Relaxed point defects in SrNi4B (P6/mmm)

Each is one defect in a periodic cell, named by the atoms that it adds and removes. Nearby atoms may have rearranged, and its site needn't be the most stable one. Unless it was free, the lattice is the bulk crystal's, which may come from another functional.

One interstitial H atom (B2HNi8Sr2), relaxed in r2SCAN with the lattice free:
13
Lattice="2.6474 4.4808 0 2.5568 -4.4284 0 0 0 -6.7908" pbc="T T T"
Ni 2.685 -1.429 -6.789
Ni 2.539 1.439 -6.789
Ni 2.612 0.005 -4.767
Ni 1.334 2.219 -4.767
Ni 3.936 2.246 -4.762
B 2.592 -1.483 -3.408
B 2.633 1.493 -3.408
Sr 2.658 4.46 -3.415
Ni 2.612 0.005 -2.051
Ni 1.334 2.219 -2.051
Ni 3.936 2.246 -2.036
H 3.936 2.246 -0.353
Sr 2.658 4.46 -0.013
